Relaxed point defects in Ge2SeS (Pmc21)

Each is one defect in a periodic cell, named by the atoms that it adds and removes. Nearby atoms may have rearranged, and its site needn't be the most stable one. Unless it was free, the lattice is the bulk crystal's, which may come from another functional.

Li in place of one Ge atom (Ge23LiS12Se12, charge -1), relaxed in r2SCAN+rVV10:
48
Lattice="-3.7029 8.9983 0 -11.1088 0 0 0 -4.4991 10.748" pbc="T T T"
Ge -7.348 0.421 0.039
Ge -3.646 0.414 0.049
Ge -3.633 5.037 0.013
Li -11.064 0.25 0.099
Ge -9.309 1.646 2.678
Ge -5.582 1.595 2.675
Ge -1.877 1.656 2.661
Ge -13 6.096 2.675
Ge -9.299 6.089 2.69
Ge -5.598 6.108 2.655
Se -0.042 -1.192 2.931
Se -7.443 -1.2 2.971
Se -3.75 -1.191 2.964
Se -7.445 3.306 2.98
Se -3.741 3.306 2.996
Se -11.151 3.358 3.025
S -9.282 1.024 4.999
S -5.582 1.038 5.036
S -1.878 1.046 4.991
S -5.586 5.556 5.025
S -12.997 5.575 5.054
S -9.273 5.563 5.058
Ge -11.152 -0.525 5.403
Ge -7.43 -0.519 5.446
Ge -3.731 -0.504 5.433
Ge -11.146 4.033 5.511
Ge -7.435 4 5.458
Ge -3.731 4.032 5.505
Ge -9.303 -1.638 8.031
Ge -1.81 -1.633 8.037
Ge -9.253 2.874 8.008
Ge -5.537 -1.588 8.063
Ge -12.916 2.964 8.146
Ge -5.575 2.978 8.135
Se -7.384 1.18 8.24
Se -7.377 -3.286 8.329
Se -3.691 -3.298 8.344
Se -11.087 1.161 8.26
Se -3.684 1.273 8.329
Se -11.101 -3.279 8.485
S -9.214 -1.053 10.372
S -5.511 -1.012 10.386
S -1.824 -1.031 10.378
S -9.219 3.393 10.351
S -12.81 3.396 10.456
S -5.616 3.383 10.46
Ge -11.042 0.516 10.722
Ge -7.359 0.545 10.714

Li in place of one Ge atom (Ge23LiS12Se12, charge +1), loosely relaxed in r2SCAN+rVV10:
48
Lattice="-3.7029 8.9983 0 -11.1088 0 0 0 -4.4991 10.748" pbc="T T T"
Ge -11.015 5.049 0.008
Ge -7.315 5.044 0.02
Ge -3.609 5.048 0.003
Ge -11.019 0.434 0.067
Ge -7.386 0.444 0.069
Ge -3.659 0.487 0.125
Li -9.322 1.76 2.515
Ge -5.62 1.777 2.57
Ge -1.891 1.768 2.609
Ge -13.02 5.906 2.846
Ge -9.322 5.946 2.77
Ge -5.621 5.907 2.844
Se -11.185 7.626 2.946
Se -7.449 7.649 2.922
Se -3.747 7.628 2.948
Se -11.19 3.409 3.005
Se -7.436 3.411 2.964
Se -3.76 3.432 3.091
S -9.267 0.957 4.83
S -5.589 1.019 4.91
S -1.876 1.014 4.934
S -9.286 5.491 5.101
S -12.999 5.549 5.171
S -5.615 5.544 5.18
Ge -11.051 -0.48 5.392
Ge -7.448 -0.479 5.37
Ge -3.717 -0.507 5.351
Ge -7.437 3.901 5.44
Ge -11.145 3.927 5.471
Ge -3.751 4 5.615
Ge -12.942 2.875 7.978
Ge -9.248 2.934 8.027
Ge -5.527 2.93 8.05
Ge -9.227 -1.579 8.065
Ge -5.538 -1.598 8.054
Ge -1.845 -1.583 8.066
Se -11.069 1.199 8.29
Se -7.376 1.24 8.325
Se -3.69 1.192 8.296
Se -11.077 -3.271 8.394
Se -7.387 -3.293 8.391
Se -3.68 -3.283 8.405
S -12.921 3.382 10.333
S -9.185 -1.012 10.395
S -5.485 -1.013 10.387
S -1.784 -1.013 10.399
S -9.244 3.452 10.411
S -5.488 3.456 10.413

Li in place of one Ge atom (Ge23LiS12Se12, atomic moments summing to 0.7 μB), relaxed in r2SCAN+rVV10:
48
Lattice="-3.7029 8.9983 0 -11.1088 0 0 0 -4.4991 10.748" pbc="T T T"
Ge -11.031 0.457 0.047
Ge -7.385 0.462 0.04
Ge -11.025 5.022 0.022
Ge -3.619 5.033 0.018
Ge -3.666 0.476 0.119
Ge -7.335 5.007 0.06
Ge -5.61 1.741 2.608
Li -9.321 1.714 2.677
Ge -1.882 1.741 2.654
Ge -13.011 5.977 2.804
Ge -9.311 5.998 2.75
Ge -5.604 5.972 2.801
Se -7.437 3.387 2.919
Se -7.445 7.71 2.924
Se -11.178 3.392 2.973
Se -11.166 7.695 2.971
Se -3.735 7.714 2.967
Se -3.752 3.404 3.064
S -5.599 1.034 4.943
S -9.27 0.955 4.964
S -1.866 1.032 4.977
S -9.269 5.51 5.088
S -12.988 5.562 5.141
S -5.611 5.552 5.151
Ge -3.73 -0.497 5.343
Ge -11.077 -0.508 5.42
Ge -7.454 -0.505 5.405
Ge -11.13 3.943 5.417
Ge -7.432 3.908 5.382
Ge -3.742 4.015 5.554
Ge -9.23 -1.589 8.045
Ge -12.94 2.861 7.973
Ge -9.242 2.901 8.019
Ge -5.529 -1.596 8.065
Ge -1.858 -1.596 8.054
Ge -5.544 2.916 8.057
Se -11.071 1.177 8.293
Se -7.377 1.212 8.342
Se -3.694 1.185 8.3
Se -11.087 -3.284 8.357
Se -7.379 -3.301 8.353
Se -3.683 -3.301 8.393
S -12.927 3.396 10.321
S -9.196 -1.039 10.383
S -5.489 -1.036 10.407
S -1.797 -1.031 10.394
S -9.253 3.447 10.397
S -5.484 3.452 10.412
